Relaxed structures from a DFT study of the 180° domain wall on (010) in polar orthorhombic (Pca21) ZrO2

They can include metastable forms and reference structures, such as a clean host or a free molecule. Learned potentials proposed many of the starting structures, and made any amorphous part.

The unit cell (ZrO2), relaxed in r2SCAN+rVV10:
{"group": "Pca2_1", "cell": {"a": 5.271, "b": 5.212, "c": 5.033}, "sites": [["O", "4a", 0.1344, 0.5671, 0.6396], ["O", "4a", 0.2277, 0.0328, 0.2439], ["Zr", "4a", 0.0288, 0.7649, 0.9965]]}

The unit cell (ZrO2), relaxed in LDA:
{"group": "Pca2_1", "cell": {"a": 5.213, "b": 5.166, "c": 4.978}, "sites": [["O", "4a", 0.1337, 0.569, 0.6385], ["O", "4a", 0.231, 0.0341, 0.2436], ["Zr", "4a", 0.0295, 0.7657, 0.9979]]}

The unit cell (ZrO2), relaxed in HSE06:
{"group": "Pca2_1", "cell": {"a": 5.267, "b": 5.209, "c": 5.035}, "sites": [["O", "4a", 0.1375, 0.5632, 0.6438], ["O", "4a", 0.2241, 0.0297, 0.2424], ["Zr", "4a", 0.029, 0.764, 0.9937]]}

The unit cell (ZrO2), relaxed in r2SCAN:
{"group": "Pca2_1", "cell": {"a": 5.286, "b": 5.224, "c": 5.048}, "sites": [["O", "4a", 0.1362, 0.5645, 0.6423], ["O", "4a", 0.2248, 0.031, 0.2427], ["Zr", "4a", 0.0285, 0.7643, 0.995]]}

The unit cell (ZrO2), relaxed in PBEsol:
{"group": "Pca2_1", "cell": {"a": 5.256, "b": 5.202, "c": 5.019}, "sites": [["O", "4a", 0.1348, 0.5669, 0.6403], ["O", "4a", 0.2279, 0.0327, 0.2428], ["Zr", "4a", 0.0293, 0.765, 0.9968]]}
